Relaxed point defects in Y2C3N6 (C2/m)

Each is one defect in a periodic cell, named by the atoms that it adds and removes. Nearby atoms may have rearranged, and its site needn't be the most stable one. Unless it was free, the lattice is the bulk crystal's, which may come from another functional.

One interstitial H atom (C12HN24Y8), relaxed in r2SCAN with the lattice free:
45
Lattice="-6.6234 -1.8675 -5.1458 7.1849 -5.6266 -0.0666 -0.561 -7.5096 5.2354" pbc="T T T"
C 0.578 -7.517 -5.159
C -4.182 -3.786 -4.677
N -1.787 -5.648 -4.466
N 0.583 -7.507 -3.93
N -4.06 -3.781 -3.445
Y -1.646 -7.523 -2.998
Y -1.559 -3.783 -2.957
Y 2.266 -7.526 -2.292
Y -5.022 -5.645 -2.173
N -2.456 -9.367 -1.657
N -2.536 -5.648 -1.679
N -2.477 -1.923 -1.686
H 0.038 -6.169 -1.333
N 0.001 -11.264 -1.204
N -0.001 -7.198 -1.162
N 0.018 -3.907 -1.215
N 2.293 -9.34 -0.731
N 2.424 -5.664 -0.747
N -4.806 -7.509 -0.649
C 4.81 -7.549 -0.517
C -2.354 -9.374 -0.42
C -2.424 -5.657 -0.444
C 0.023 -11.275 0.02
C 0.029 -3.84 0.012
C 0.03 -7.383 0.098
C 2.4 -9.361 0.476
C 2.452 -5.667 0.464
C -4.731 -7.516 0.557
N 4.86 -7.542 0.69
N -2.304 -9.38 0.788
N -2.331 -5.674 0.763
N 0.047 -11.284 1.244
N 0.039 -3.791 1.233
N 0.06 -7.541 1.277
N 2.578 -13.154 1.723
N 2.544 -9.38 1.706
N 2.529 -5.675 1.701
Y 5.054 -9.411 2.212
Y -2.155 -7.525 2.336
Y 1.63 -11.282 2.963
Y 1.653 -7.533 3.047
N 4.117 -11.266 3.473
N -0.551 -7.544 4.064
N 1.81 -9.428 4.497
C 4.224 -11.275 4.707

One interstitial Co atom (C18CoN36Y12, net moment 1 μB), relaxed in r2SCAN with the lattice free:
67
Lattice="6.7085 5.637 5.1648 -6.7085 5.637 -5.1648 -1.0669 0 10.3893" pbc="T T T"
N -6.67 5.635 -3.953
Y -5.11 5.635 -2.215
N -2.724 5.635 -1.696
C -2.542 5.635 -0.473
C -7.239 5.635 0.032
C -4.834 3.731 0.497
C -4.834 7.538 0.497
N -2.298 1.901 0.729
N -2.391 5.635 0.725
N -2.298 9.368 0.729
N 0.044 3.835 1.196
N 0.044 7.434 1.196
N -7.197 5.635 1.254
N -4.68 3.736 1.727
N -4.68 7.533 1.727
Y -2.164 3.773 2.232
Y -2.164 7.496 2.232
Y 1.629 3.773 2.955
Y -5.617 5.635 2.97
Y 1.629 7.496 2.955
N -3.146 5.635 3.441
N 4.146 3.736 3.46
N 4.146 7.533 3.46
N -0.579 3.835 3.991
N -0.579 7.434 3.991
N 1.764 1.901 4.459
N 1.857 5.635 4.462
N 1.764 9.368 4.459
C -2.912 1.903 4.722
C 4.299 3.731 4.69
C -3.091 5.635 4.68
C 4.299 7.538 4.69
C -2.912 9.366 4.722
C -0.548 3.928 5.209
C -0.548 7.341 5.209
C 2.008 5.635 5.661
N -2.823 1.899 5.927
N -3.086 5.635 5.886
N -2.823 9.37 5.927
N -0.514 4.013 6.438
N -0.514 7.256 6.438
N -5.261 3.728 6.922
N 2.189 5.635 6.884
N -5.261 7.541 6.922
Y -2.791 3.794 7.424
Y 4.575 5.635 7.402
Y -2.791 7.475 7.424
Co -0.801 5.635 7.788
Y 1.189 3.794 8.152
Y 1.189 7.475 8.152
N 3.66 3.728 8.655
N 3.66 7.541 8.655
N -1.088 4.013 9.138
N 6.135 5.635 9.141
N -1.088 7.256 9.138
N 1.222 1.899 9.649
N 1.222 9.37 9.649
N 1.484 5.635 9.691
C -1.054 3.928 10.367
C -1.054 7.341 10.367
C 1.311 1.903 10.855
C 1.489 5.635 10.896
C 1.311 9.366 10.855
N 1.545 5.635 12.135
Y 4.016 5.635 12.607
N 5.595 5.635 14.322
C 5.637 5.635 15.544
